Relaxed structures from a DFT study of a vacancy of S in free-standing monolayer WS2 (2H) under 2% biaxial compression

They can include metastable forms and reference structures, such as a clean host or a free molecule. Learned potentials proposed many of the starting structures, and made any amorphous part.

A slab (S71W36, charge +2), relaxed in r2SCAN+rVV10:
107
Lattice="18.6395 0 0 -9.3197 16.1423 0 0 0 19" pbc="T T F"
S 0.001 1.792 7.802
S 3.103 1.816 7.939
S 15.537 1.809 7.917
S -1.566 4.479 7.922
S 1.573 4.468 7.936
S -7.775 15.236 7.927
S 7.783 15.239 7.92
S 6.217 1.798 8.001
S 9.314 1.797 8.015
S 12.424 1.804 7.991
S 4.661 4.483 7.999
S 7.766 4.491 8.022
S 10.873 4.485 8.016
S 13.969 4.486 7.987
S -3.108 7.171 7.991
S -0.003 7.18 7.972
S 3.113 7.175 7.999
S 6.221 7.171 8.023
S 9.315 7.171 8.027
S 12.422 7.179 8.015
S -4.668 9.86 8.012
S -1.556 9.871 8.001
S 1.561 9.863 8.003
S 4.661 9.858 8.016
S 7.768 9.865 8.02
S 10.875 9.86 8.018
S 6.223 12.547 7.995
S 9.317 12.544 7.993
S -6.218 12.556 7.996
S -3.104 12.551 8.004
S -0.004 12.553 8.005
S 3.107 12.555 8.001
S -4.657 15.238 7.977
S 1.554 15.245 8.001
S 4.651 15.239 7.974
S -1.552 15.252 8.005
W 0.001 0.079 9.445
W -1.483 2.651 9.443
W 3.082 0.021 9.524
W 15.562 0.017 9.515
W 1.47 2.642 9.466
W 0.006 5.348 9.519
W 6.195 0 9.581
W 12.437 0.01 9.573
W 4.644 2.685 9.573
W 7.757 2.696 9.601
W 10.877 2.687 9.596
W 14.009 2.686 9.557
W 3.095 5.369 9.571
W 6.199 5.372 9.605
W 9.325 5.375 9.61
W 12.434 5.382 9.594
W 15.541 5.36 9.56
W -4.65 8.061 9.595
W -1.552 8.064 9.574
W 1.544 8.055 9.577
W 4.66 8.06 9.601
W 7.766 8.078 9.612
W 10.87 8.069 9.609
W -6.216 10.775 9.598
W -3.113 10.758 9.592
W 0.005 10.754 9.588
W 3.108 10.767 9.593
W 6.212 10.767 9.599
W 9.324 10.766 9.599
W -4.665 13.456 9.579
W -1.556 13.459 9.59
W 1.552 13.451 9.588
W 4.674 13.455 9.575
W 7.778 13.479 9.562
W 10.859 13.469 9.566
W 0.006 16.14 9.594
S 2.995 1.795 11.105
S 15.65 1.793 11.091
S -1.501 4.39 11.089
S 1.498 4.388 11.102
S -0.006 7.126 11.141
S -7.822 15.339 11.095
S -4.704 15.264 11.146
S 4.701 15.269 11.135
S 7.823 15.349 11.094
S 6.184 1.788 11.173
S 9.318 1.789 11.182
S 12.464 1.797 11.163
S 4.627 4.465 11.172
S 7.759 4.483 11.193
S 10.889 4.476 11.188
S 14.006 4.464 11.159
S -3.084 7.142 11.164
S 3.086 7.152 11.171
S 6.208 7.168 11.193
S 9.318 7.172 11.198
S 12.437 7.172 11.187
S 1.555 9.849 11.171
S -4.662 9.861 11.181
S -1.552 9.854 11.17
S 4.655 9.864 11.183
S 7.766 9.881 11.191
S 10.878 9.873 11.189
S -6.23 12.589 11.169
S -3.113 12.56 11.172
S -0.002 12.552 11.174
S 3.118 12.569 11.172
S 6.234 12.586 11.166
S 9.315 12.586 11.165
S 1.573 15.249 11.171
S -1.565 15.255 11.173

A slab (S71W36, charge +1, net moment 1 μB), relaxed in r2SCAN+rVV10:
107
Lattice="18.6395 0 0 -9.3197 16.1423 0 0 0 19" pbc="T T F"
S 0 1.793 7.801
S 3.104 1.814 7.931
S 15.535 1.811 7.923
S -1.567 4.476 7.926
S 1.571 4.471 7.931
S -7.779 15.236 7.926
S 7.782 15.237 7.923
S 6.216 1.8 7.998
S 9.318 1.798 8.015
S 12.424 1.803 7.995
S 4.666 4.487 7.995
S 7.768 4.489 8.022
S 10.872 4.486 8.02
S 13.97 4.487 7.993
S -3.111 7.171 7.996
S -0.002 7.181 7.974
S 3.114 7.173 7.998
S 6.22 7.173 8.022
S 9.318 7.173 8.03
S 12.422 7.177 8.02
S -4.667 9.86 8.014
S -1.556 9.867 8.003
S 1.559 9.864 8.003
S 4.663 9.86 8.015
S 7.768 9.862 8.021
S 10.874 9.86 8.021
S 6.221 12.548 7.996
S 9.318 12.544 7.993
S -6.218 12.552 7.996
S -3.105 12.551 8.003
S -0.002 12.554 8.005
S 3.107 12.553 8.002
S -4.655 15.24 7.974
S -1.551 15.25 8.003
S 1.553 15.247 8.002
S 4.652 15.24 7.974
W 0 0.082 9.446
W -1.481 2.649 9.447
W 3.08 0.018 9.519
W 15.562 0.016 9.516
W 1.475 2.645 9.456
W 0.003 5.348 9.518
W 6.199 0.002 9.577
W 9.322 -0.001 9.592
W 12.437 0.007 9.575
W 4.639 2.688 9.566
W 7.758 2.692 9.6
W 10.879 2.688 9.598
W 14.006 2.688 9.562
W -3.096 5.36 9.563
W 3.095 5.364 9.566
W 6.203 5.375 9.602
W 9.322 5.377 9.612
W 12.434 5.379 9.599
W -4.652 8.063 9.598
W -1.551 8.061 9.576
W 1.548 8.057 9.576
W 4.657 8.062 9.599
W 7.766 8.074 9.612
W 10.872 8.07 9.612
W -6.216 10.771 9.599
W -3.11 10.759 9.592
W 0.003 10.756 9.588
W 3.108 10.763 9.592
W 6.214 10.768 9.599
W 9.322 10.767 9.6
W -7.779 13.471 9.564
W -4.668 13.458 9.576
W -1.556 13.456 9.588
W 1.554 13.452 9.587
W 4.672 13.457 9.575
W 7.778 13.475 9.562
S 2.995 1.794 11.097
S 15.648 1.793 11.093
S -1.498 4.388 11.092
S 1.499 4.387 11.097
S -0.002 7.126 11.139
S -7.822 15.341 11.092
S -4.703 15.267 11.14
S 4.701 15.269 11.136
S 7.823 15.345 11.093
S 6.18 1.79 11.167
S 9.319 1.79 11.181
S 12.463 1.794 11.164
S 4.629 4.466 11.167
S 7.757 4.48 11.191
S 10.886 4.476 11.19
S 14.007 4.465 11.163
S -3.085 7.143 11.166
S 3.087 7.147 11.167
S 6.205 7.168 11.191
S 9.319 7.173 11.199
S 12.437 7.17 11.19
S 1.553 9.85 11.17
S -4.66 9.864 11.181
S -1.551 9.853 11.169
S 4.656 9.864 11.182
S 7.766 9.879 11.19
S 10.876 9.875 11.19
S -6.23 12.588 11.166
S -3.115 12.562 11.17
S -0.001 12.554 11.172
S 3.118 12.566 11.169
S 6.232 12.586 11.165
S 9.318 12.587 11.164
S 1.569 15.249 11.17
S -1.566 15.252 11.17

A slab (S71W36), relaxed in r2SCAN+rVV10:
107
Lattice="18.6395 0 0 -9.3197 16.1423 0 0 0 19" pbc="T T F"
S 0 1.793 7.801
S 3.106 1.811 7.928
S 15.533 1.811 7.926
S -1.569 4.474 7.926
S 1.569 4.474 7.927
S -7.783 15.236 7.928
S 7.783 15.236 7.927
S 6.215 1.8 7.999
S 9.319 1.799 8.017
S 12.424 1.8 7.997
S 4.669 4.489 7.995
S 7.769 4.487 8.023
S 10.87 4.487 8.022
S 13.97 4.489 7.994
S -3.114 7.172 7.997
S 0 7.183 7.975
S 3.114 7.172 7.998
S 6.218 7.175 8.023
S 9.319 7.174 8.032
S 12.421 7.175 8.022
S -4.665 9.862 8.016
S -1.557 9.866 8.004
S 1.556 9.866 8.004
S 4.665 9.861 8.017
S 7.768 9.86 8.023
S 10.871 9.86 8.023
S -6.219 12.549 7.999
S 6.218 12.549 7.998
S 9.32 12.544 7.996
S -3.107 12.551 8.005
S 0 12.555 8.007
S 3.107 12.551 8.004
S -4.653 15.241 7.976
S -1.551 15.247 8.005
S 1.55 15.247 8.004
S 4.652 15.24 7.975
W 0 0.085 9.449
W -1.48 2.647 9.448
W 1.479 2.647 9.448
W 3.078 0.016 9.518
W 15.561 0.016 9.517
W 0 5.348 9.517
W 6.202 0.004 9.577
W 9.32 0.001 9.593
W 12.437 0.004 9.576
W 4.635 2.69 9.564
W 7.758 2.689 9.6
W 10.881 2.689 9.599
W 14.004 2.69 9.563
W -3.094 5.359 9.563
W 3.094 5.359 9.564
W 6.207 5.377 9.601
W 9.32 5.379 9.613
W 12.432 5.377 9.6
W -4.655 8.064 9.599
W -1.552 8.059 9.575
W 1.551 8.059 9.576
W 4.655 8.064 9.6
W 7.765 8.071 9.614
W 10.874 8.071 9.613
W -6.216 10.768 9.6
W -3.108 10.76 9.593
W 0 10.757 9.588
W 3.108 10.76 9.593
W 6.216 10.768 9.6
W 9.32 10.768 9.601
W -7.779 13.472 9.564
W -4.67 13.459 9.577
W -1.557 13.453 9.589
W 1.556 13.453 9.589
W 4.669 13.459 9.576
W 7.778 13.472 9.564
S 2.994 1.793 11.093
S 15.645 1.793 11.092
S -1.498 4.387 11.092
S 1.497 4.386 11.092
S 0 7.125 11.137
S -7.823 15.342 11.093
S -4.702 15.269 11.139
S 4.702 15.269 11.137
S 7.822 15.342 11.092
S 6.177 1.791 11.166
S 9.32 1.791 11.182
S 12.462 1.791 11.164
S 4.631 4.467 11.164
S 7.756 4.477 11.191
S 10.883 4.477 11.19
S 14.008 4.467 11.163
S -3.087 7.143 11.164
S 3.087 7.144 11.165
S 6.202 7.168 11.191
S 9.32 7.174 11.199
S 12.437 7.168 11.19
S -1.551 9.85 11.169
S -4.658 9.865 11.182
S 1.551 9.85 11.169
S 4.658 9.865 11.182
S 7.766 9.876 11.191
S 10.874 9.876 11.191
S -6.23 12.586 11.165
S -3.118 12.563 11.17
S 0 12.554 11.172
S 3.117 12.564 11.169
S 6.229 12.587 11.165
S 9.319 12.587 11.164
S -1.566 15.25 11.17
S 1.566 15.25 11.169

A slab (S71W36), relaxed in HSE06:
107
Lattice="18.5744 0 0 -9.2872 16.0859 0 0 0 19" pbc="T T F"
S 0 1.786 7.809
S 3.095 1.806 7.929
S 15.48 1.806 7.929
S -1.565 4.458 7.929
S 1.564 4.457 7.929
S -7.757 15.183 7.93
S 7.757 15.183 7.93
S 6.193 1.794 7.999
S 9.287 1.793 8.017
S 12.381 1.794 7.999
S 4.653 4.473 7.997
S 7.742 4.472 8.024
S 10.832 4.472 8.024
S 13.921 4.473 7.996
S -3.103 7.147 7.999
S 3.103 7.146 7.999
S 6.196 7.149 8.024
S 9.287 7.149 8.033
S 12.378 7.15 8.024
S 0 7.157 7.976
S -4.649 9.827 8.017
S -1.551 9.831 8.004
S 1.551 9.831 8.004
S 4.649 9.827 8.017
S 7.741 9.825 8.024
S 10.833 9.825 8.024
S -6.197 12.505 7.999
S -3.096 12.507 8.004
S 0 12.511 8.006
S 3.097 12.508 8.004
S 6.197 12.505 7.999
S 9.287 12.5 7.997
S -4.636 15.187 7.976
S -1.545 15.194 8.004
S 1.545 15.194 8.004
S 4.637 15.188 7.976
W 0 0.081 9.448
W -1.477 2.64 9.447
W 1.477 2.639 9.447
W 3.068 0.015 9.514
W 15.507 0.016 9.514
W 0 5.329 9.514
W 6.181 0.004 9.572
W 9.287 0.001 9.588
W 12.394 0.004 9.572
W 4.62 2.68 9.561
W 7.732 2.679 9.596
W 10.843 2.679 9.596
W 13.955 2.68 9.561
W -3.084 5.341 9.561
W 3.083 5.341 9.561
W 6.185 5.358 9.597
W 9.287 5.36 9.61
W 12.389 5.358 9.597
W -4.639 8.036 9.596
W -1.546 8.031 9.572
W 1.546 8.031 9.571
W 4.639 8.036 9.595
W 7.738 8.043 9.61
W 10.836 8.043 9.61
W -6.195 10.73 9.595
W -3.097 10.722 9.588
W 0 10.72 9.584
W 3.097 10.723 9.588
W 6.194 10.731 9.596
W 9.287 10.73 9.597
W -7.751 13.425 9.561
W -4.653 13.412 9.572
W -1.551 13.406 9.584
W 1.551 13.406 9.584
W 4.653 13.412 9.572
W 7.751 13.425 9.561
S 2.987 1.786 11.086
S 15.589 1.787 11.086
S -1.493 4.374 11.086
S 1.492 4.373 11.085
S 0 7.101 11.128
S -4.685 15.215 11.129
S 4.685 15.216 11.129
S -7.793 15.286 11.086
S 7.793 15.287 11.086
S 6.157 1.785 11.156
S 9.287 1.784 11.173
S 12.418 1.785 11.156
S 4.615 4.452 11.156
S 7.73 4.461 11.182
S 10.845 4.461 11.182
S 13.959 4.452 11.156
S -3.076 7.119 11.156
S 3.076 7.12 11.156
S 6.181 7.144 11.182
S 9.287 7.149 11.191
S 12.393 7.144 11.182
S -4.641 9.831 11.173
S -1.545 9.816 11.16
S 1.545 9.816 11.16
S 4.641 9.831 11.173
S 7.738 9.841 11.182
S 10.836 9.841 11.182
S -6.207 12.542 11.156
S -3.106 12.52 11.16
S 0 12.511 11.162
S 3.106 12.52 11.16
S 6.207 12.542 11.156
S 9.287 12.543 11.156
S -1.561 15.196 11.16
S 1.561 15.197 11.16

A slab (S71W36, charge -1, net moment 1 μB), relaxed in r2SCAN+rVV10:
107
Lattice="18.6395 0 0 -9.3197 16.1423 0 0 0 19" pbc="T T F"
S 0.007 1.803 7.797
S 3.143 1.798 7.894
S 15.515 1.803 7.918
S -1.566 4.467 7.933
S 1.573 4.503 7.9
S -7.792 15.25 7.942
S 7.778 15.239 7.933
S 6.23 1.797 7.987
S 9.324 1.797 8.013
S 12.421 1.798 7.997
S 4.68 4.495 7.978
S 7.779 4.49 8.018
S 10.875 4.489 8.025
S 13.973 4.489 8
S -3.112 7.169 8.005
S -0.003 7.176 7.978
S 3.117 7.183 7.989
S 6.224 7.183 8.02
S 9.326 7.18 8.037
S 12.425 7.177 8.033
S -4.667 9.862 8.029
S -1.56 9.862 8.011
S 1.553 9.865 8.005
S 4.667 9.867 8.017
S 7.772 9.868 8.03
S 10.873 9.867 8.036
S -3.11 12.547 8.01
S -0.004 12.549 8.009
S 3.102 12.547 8.004
S -6.223 12.556 8.008
S 6.22 12.553 8.003
S 9.321 12.553 8.008
S -4.653 15.236 7.974
S -1.551 15.241 8.002
S 1.545 15.242 8.001
S 4.639 15.232 7.967
W 17.131 2.593 9.448
W 1.538 2.658 9.403
W 3.086 0.028 9.511
W 15.536 0.008 9.514
W -0.042 0.117 9.468
W 4.648 2.689 9.543
W 0.009 5.337 9.512
W 3.101 5.366 9.543
W 6.205 0.003 9.571
W 9.317 -0.001 9.59
W 12.43 -0.001 9.573
W 7.764 2.689 9.593
W 10.881 2.687 9.599
W 14 2.682 9.564
W -3.09 5.354 9.565
W 6.213 5.38 9.591
W 9.324 5.381 9.614
W 12.435 5.375 9.606
W -4.651 8.063 9.61
W -1.55 8.056 9.582
W 1.552 8.058 9.574
W 4.657 8.067 9.596
W 7.768 8.076 9.616
W 10.877 8.075 9.623
W -6.216 10.775 9.611
W -3.107 10.759 9.602
W -0.002 10.754 9.593
W 3.105 10.758 9.594
W 6.215 10.772 9.604
W 9.32 10.776 9.611
W 1.552 13.45 9.588
W -7.78 13.484 9.573
W -4.668 13.461 9.582
W -1.558 13.451 9.591
W 4.662 13.456 9.576
W 7.773 13.48 9.573
S 3.01 1.806 11.083
S 15.627 1.772 11.108
S -1.495 4.356 11.082
S 1.519 4.375 11.074
S 4.634 4.468 11.144
S 0.005 7.112 11.134
S -4.702 15.277 11.135
S 4.687 15.263 11.138
S -7.833 15.367 11.092
S 7.798 15.353 11.109
S 6.18 1.794 11.155
S 9.318 1.789 11.178
S 12.458 1.786 11.164
S 7.757 4.477 11.185
S 10.883 4.475 11.192
S 14.013 4.461 11.165
S -3.081 7.135 11.172
S 3.09 7.139 11.157
S 6.203 7.168 11.186
S 9.32 7.175 11.203
S 12.439 7.166 11.198
S -1.549 9.847 11.177
S 1.55 9.845 11.171
S -4.657 9.866 11.192
S 4.656 9.864 11.182
S 7.764 9.88 11.196
S 10.874 9.881 11.2
S -6.23 12.597 11.175
S -3.117 12.565 11.176
S -0.002 12.553 11.174
S 3.112 12.56 11.17
S 6.223 12.59 11.169
S 9.318 12.6 11.172
S 1.561 15.247 11.168
S -1.568 15.251 11.168

A slab (S71W36, charge -1, net moment 1 μB), relaxed in HSE06:
107
Lattice="18.5744 0 0 -9.2872 16.0859 0 0 0 19" pbc="T T F"
S 0.001 1.801 7.805
S 3.133 1.792 7.901
S 15.444 1.794 7.905
S -1.564 4.468 7.921
S 1.565 4.474 7.916
S -7.764 15.196 7.946
S 7.761 15.194 7.944
S 6.206 1.791 7.992
S 9.287 1.79 8.014
S 12.369 1.791 7.993
S 4.66 4.478 7.989
S 7.746 4.475 8.022
S 10.83 4.474 8.023
S 13.916 4.477 7.992
S -0.001 7.149 7.982
S -3.104 7.15 8
S 3.105 7.153 7.998
S 6.199 7.157 8.027
S 9.288 7.157 8.039
S 12.376 7.156 8.029
S -4.652 9.83 8.026
S -1.551 9.827 8.011
S 1.55 9.828 8.01
S 4.651 9.831 8.025
S 7.743 9.835 8.035
S 10.832 9.834 8.036
S -6.202 12.512 8.01
S -3.096 12.502 8.01
S -0.001 12.504 8.011
S 3.094 12.502 8.009
S 6.201 12.512 8.009
S 9.287 12.511 8.013
S -4.629 15.18 7.973
S -1.542 15.187 8.003
S 1.541 15.187 8.003
S 4.626 15.179 7.971
W 1.536 2.617 9.416
W 17.043 2.605 9.423
W 3.086 0.02 9.51
W 15.485 0.017 9.509
W -0.007 0.124 9.473
W 4.632 2.676 9.549
W 0.001 5.316 9.511
W 3.088 5.342 9.549
W 6.187 0.001 9.568
W 12.386 0 9.568
W 7.736 2.679 9.592
W 10.839 2.679 9.593
W 13.944 2.675 9.552
W 15.488 5.34 9.552
W 6.189 5.36 9.594
W 9.287 5.363 9.611
W 12.386 5.359 9.596
W -4.639 8.037 9.601
W -1.546 8.027 9.576
W 1.546 8.027 9.575
W 4.639 8.038 9.599
W 7.738 8.048 9.617
W 10.836 8.048 9.617
W -6.195 10.737 9.607
W -3.096 10.721 9.596
W -0.001 10.716 9.591
W 3.095 10.72 9.595
W 6.194 10.736 9.606
W 9.287 10.739 9.611
W -7.751 13.437 9.573
W -4.649 13.412 9.577
W -1.55 13.403 9.587
W 1.548 13.402 9.587
W 4.647 13.411 9.576
W 7.749 13.437 9.573
W -0.001 16.084 9.587
S 3.008 1.784 11.089
S 15.565 1.778 11.092
S -1.505 4.346 11.069
S 1.508 4.349 11.068
S 4.617 4.449 11.145
S 13.958 4.448 11.147
S 0 7.085 11.128
S -4.677 15.218 11.128
S 4.674 15.216 11.129
S -7.787 15.31 11.094
S 7.781 15.309 11.096
S 6.161 1.785 11.151
S 9.287 1.783 11.17
S 12.412 1.783 11.152
S 7.73 4.461 11.18
S 10.844 4.46 11.181
S -3.076 7.111 11.158
S 3.077 7.111 11.156
S 6.181 7.142 11.184
S 9.287 7.15 11.195
S 12.393 7.142 11.185
S -4.641 9.83 11.18
S -1.545 9.81 11.167
S 1.544 9.81 11.167
S 4.64 9.831 11.179
S 7.737 9.846 11.192
S 10.836 9.846 11.192
S -3.104 12.519 11.166
S -0.001 12.508 11.167
S 3.103 12.518 11.165
S 6.204 12.55 11.165
S -6.205 12.551 11.166
S 9.287 12.557 11.168
S -1.559 15.196 11.16
S 1.558 15.195 11.16

A slab (S71W36, charge -2), relaxed in r2SCAN+rVV10:
107
Lattice="18.6395 0 0 -9.3197 16.1423 0 0 0 19" pbc="T T F"
S 0.005 1.808 7.789
S 3.163 1.801 7.879
S 15.494 1.794 7.915
S -1.565 4.451 7.941
S 1.584 4.508 7.891
S 7.767 15.239 7.941
S 6.236 1.798 7.983
S 9.324 1.799 8.018
S 12.417 1.797 8.001
S 4.69 4.502 7.972
S 7.784 4.494 8.022
S 10.877 4.49 8.033
S 13.975 4.487 8.009
S -3.111 7.165 8.009
S -0.004 7.171 7.977
S 3.121 7.187 7.987
S 6.229 7.188 8.025
S 9.328 7.184 8.047
S 12.426 7.178 8.043
S -4.669 9.863 8.036
S -1.562 9.86 8.014
S 1.551 9.863 8.006
S 4.669 9.869 8.024
S 7.774 9.875 8.041
S 10.872 9.873 8.048
S -3.111 12.545 8.013
S -0.007 12.547 8.011
S 3.097 12.543 8.007
S -6.226 12.563 8.014
S 6.219 12.557 8.01
S 9.32 12.565 8.023
S -4.652 15.235 7.968
S -1.551 15.239 8.002
S 1.539 15.239 8.004
S 4.624 15.224 7.961
S -7.803 15.263 7.953
W 1.558 2.653 9.374
W 3.1 0.046 9.503
W 15.507 -0.001 9.518
W 18.551 0.151 9.49
W 17.107 2.537 9.456
W 4.655 2.692 9.536
W 0.024 5.329 9.505
W 3.107 5.368 9.535
W 6.205 0.002 9.569
W 7.763 2.69 9.596
W 10.88 2.686 9.606
W 13.995 2.675 9.571
W -3.086 5.35 9.567
W 6.218 5.383 9.593
W 9.325 5.382 9.621
W 12.436 5.373 9.615
W -4.647 8.063 9.617
W -1.549 8.054 9.585
W 1.551 8.056 9.573
W 4.657 8.068 9.6
W 7.769 8.081 9.625
W 10.879 8.079 9.632
W -6.214 10.781 9.62
W -3.107 10.759 9.607
W -0.004 10.751 9.595
W 3.102 10.755 9.598
W 6.213 10.777 9.613
W 9.319 10.785 9.623
W -1.56 13.45 9.593
W 1.547 13.447 9.591
W -7.778 13.496 9.579
W -4.667 13.463 9.585
W 4.653 13.456 9.581
W 7.765 13.488 9.583
W -0.006 16.14 9.593
W 3.104 16.136 9.576
S 3.011 1.815 11.078
S 15.609 1.752 11.131
S -1.489 4.333 11.073
S 1.529 4.359 11.061
S 4.636 4.469 11.138
S 0.008 7.101 11.131
S -4.704 15.284 11.133
S 4.671 15.257 11.148
S -7.84 15.391 11.089
S 7.772 15.359 11.131
S 6.178 1.793 11.156
S 9.315 1.789 11.182
S 12.452 1.781 11.172
S 7.757 4.478 11.189
S 10.884 4.474 11.2
S 14.018 4.458 11.169
S -3.076 7.131 11.177
S 3.088 7.136 11.158
S 6.203 7.169 11.191
S 9.321 7.177 11.211
S 12.442 7.167 11.205
S -1.549 9.844 11.182
S 1.548 9.84 11.174
S -4.655 9.867 11.198
S 4.653 9.863 11.187
S 7.763 9.885 11.205
S 10.875 9.887 11.209
S -0.005 12.55 11.177
S -6.229 12.606 11.182
S -3.117 12.565 11.181
S 3.105 12.556 11.174
S 6.216 12.592 11.179
S 9.319 12.614 11.18
S 1.554 15.244 11.171
S -1.573 15.251 11.17

A slab (S71W36, charge -2, net moment 2 μB), relaxed in r2SCAN+rVV10:
107
Lattice="18.6395 0 0 -9.3197 16.1423 0 0 0 19" pbc="T T F"
S -0.001 1.793 7.804
S 3.124 1.802 7.907
S 15.515 1.802 7.907
S -1.57 4.494 7.907
S 1.569 4.494 7.907
S -7.766 15.225 7.907
S 7.765 15.225 7.907
S 6.218 1.796 7.993
S 9.319 1.797 8.016
S 12.421 1.796 7.992
S 4.668 4.488 7.989
S 7.769 4.486 8.022
S 10.87 4.486 8.022
S 13.971 4.488 7.989
S -3.113 7.177 7.993
S 0 7.183 7.972
S 3.112 7.176 7.992
S 6.216 7.175 8.022
S 9.319 7.174 8.032
S 12.422 7.175 8.022
S -4.664 9.862 8.016
S -1.556 9.869 8.001
S 1.555 9.869 8.001
S 4.663 9.862 8.016
S 7.767 9.86 8.022
S 10.872 9.86 8.022
S -6.214 12.548 7.993
S -3.104 12.55 8.001
S 3.103 12.55 8.001
S 6.213 12.548 7.992
S 9.319 12.545 7.99
S -0.001 12.554 8.007
S -4.652 15.24 7.972
S -1.548 15.244 8.001
S 1.547 15.244 8.001
S 4.651 15.24 7.972
W -0.002 0.056 9.431
W -1.504 2.662 9.431
W 1.504 2.66 9.431
W 3.075 0.018 9.506
W 15.564 0.017 9.505
W -0.001 5.344 9.506
W 6.207 -0.001 9.572
W 12.432 -0.001 9.572
W 4.635 2.683 9.553
W 7.758 2.686 9.598
W 10.881 2.686 9.597
W 14.004 2.683 9.552
W -3.089 5.362 9.552
W 3.088 5.362 9.552
W 6.205 5.376 9.597
W 9.319 5.377 9.612
W 12.434 5.376 9.597
W -4.653 8.065 9.598
W -1.551 8.065 9.572
W 1.55 8.065 9.572
W 4.652 8.065 9.597
W 7.763 8.072 9.612
W 10.875 8.072 9.612
W -6.215 10.77 9.598
W -3.105 10.762 9.592
W -0.001 10.757 9.588
W 3.104 10.762 9.592
W 6.214 10.77 9.597
W 9.319 10.769 9.597
W -7.773 13.476 9.552
W -4.663 13.456 9.572
W -1.557 13.453 9.588
W 1.556 13.453 9.588
W 4.662 13.456 9.572
W 7.772 13.476 9.552
W -0.001 16.14 9.592
S 2.994 1.796 11.092
S 15.645 1.796 11.091
S -1.5 4.385 11.092
S 1.499 4.384 11.091
S 0 7.12 11.126
S -7.826 15.341 11.091
S -4.707 15.272 11.127
S 4.706 15.272 11.126
S 7.824 15.34 11.092
S 6.174 1.788 11.16
S 9.319 1.789 11.179
S 12.465 1.788 11.16
S 4.624 4.463 11.151
S 7.754 4.475 11.187
S 10.885 4.475 11.187
S 14.015 4.463 11.151
S -3.084 7.142 11.16
S 3.083 7.142 11.16
S 6.2 7.167 11.187
S 9.319 7.174 11.196
S 12.439 7.167 11.187
S -4.657 9.866 11.18
S -1.551 9.851 11.17
S 1.55 9.851 11.17
S 4.656 9.866 11.179
S 7.765 9.878 11.187
S 10.873 9.878 11.187
S -6.23 12.591 11.16
S -3.117 12.564 11.171
S -0.001 12.554 11.171
S 3.116 12.563 11.17
S 6.228 12.59 11.16
S 9.319 12.595 11.151
S -1.566 15.248 11.171
S 1.565 15.248 11.17

A slab (S71W36, charge -2), relaxed in r2SCAN+rVV10:
107
Lattice="18.6395 0 0 -9.3197 16.1423 0 0 0 19" pbc="T T F"
S -0.021 1.782 7.789
S 15.517 1.814 7.908
S -1.587 4.536 7.881
S -7.739 15.196 7.895
S 7.791 15.237 7.927
S 3.089 1.804 7.955
S 6.201 1.798 8.014
S 9.312 1.8 8.03
S 12.415 1.801 7.994
S 1.552 4.448 7.958
S 4.645 4.476 8.029
S 7.751 4.482 8.046
S 10.855 4.488 8.031
S 13.954 4.498 7.981
S -3.121 7.193 7.987
S 0.004 7.199 7.965
S 3.104 7.158 8.016
S 6.203 7.164 8.049
S 9.306 7.17 8.048
S 12.412 7.18 8.024
S -4.665 9.864 8.017
S -1.549 9.875 8.002
S 1.565 9.871 8.012
S 4.663 9.856 8.034
S 7.762 9.854 8.038
S 10.868 9.857 8.029
S -6.206 12.538 7.994
S -3.093 12.55 8.003
S 6.219 12.549 8.003
S 9.32 12.537 7.996
S 0.011 12.559 8.013
S 3.115 12.554 8.014
S -4.628 15.23 7.963
S -1.539 15.248 8.01
S 1.557 15.249 8.01
S 4.67 15.25 7.983
W 0.116 0.057 9.424
W -1.487 2.748 9.393
W 15.584 0.04 9.508
W 1.415 2.571 9.505
W 13.998 2.698 9.543
W -3.101 5.381 9.545
W -0.037 5.372 9.507
W -6.219 16.113 9.513
W 9.327 0 9.603
W 12.444 0.008 9.579
W 4.62 2.67 9.588
W 7.75 2.681 9.618
W 10.88 2.688 9.606
W 3.069 5.351 9.586
W 6.189 5.367 9.627
W 9.309 5.375 9.629
W 12.425 5.383 9.599
W -4.658 8.069 9.598
W -1.551 8.07 9.57
W 1.546 8.066 9.585
W 4.642 8.06 9.621
W 7.756 8.068 9.632
W 10.869 8.071 9.621
W -6.213 10.766 9.602
W -3.103 10.761 9.593
W 0.005 10.762 9.593
W 3.11 10.766 9.606
W 6.214 10.772 9.612
W 9.321 10.766 9.607
W -7.761 13.463 9.559
W -4.655 13.453 9.573
W -1.547 13.453 9.592
W 1.565 13.457 9.597
W 4.676 13.465 9.583
W 7.784 13.474 9.556
W -3.111 16.136 9.584
S 2.979 1.746 11.121
S 15.672 1.84 11.059
S -1.514 4.416 11.099
S 1.451 4.369 11.105
S 14.009 4.472 11.146
S -0.012 7.132 11.138
S -7.782 15.319 11.119
S -4.687 15.251 11.144
S 4.728 15.289 11.131
S 7.876 15.36 11.064
S 6.172 1.777 11.183
S 9.323 1.789 11.192
S 12.475 1.797 11.164
S 4.603 4.451 11.185
S 7.748 4.47 11.209
S 10.883 4.477 11.196
S 3.069 7.14 11.184
S -3.088 7.151 11.16
S 6.191 7.165 11.21
S 9.316 7.173 11.211
S 12.437 7.17 11.192
S -4.654 9.866 11.181
S -1.549 9.853 11.17
S 1.551 9.857 11.181
S 4.656 9.868 11.197
S 7.765 9.879 11.201
S 10.876 9.877 11.196
S -6.219 12.581 11.166
S -3.109 12.56 11.17
S 0.007 12.557 11.178
S 3.126 12.572 11.182
S 6.239 12.6 11.172
S 9.324 12.593 11.158
S -1.556 15.245 11.179
S 1.579 15.254 11.179
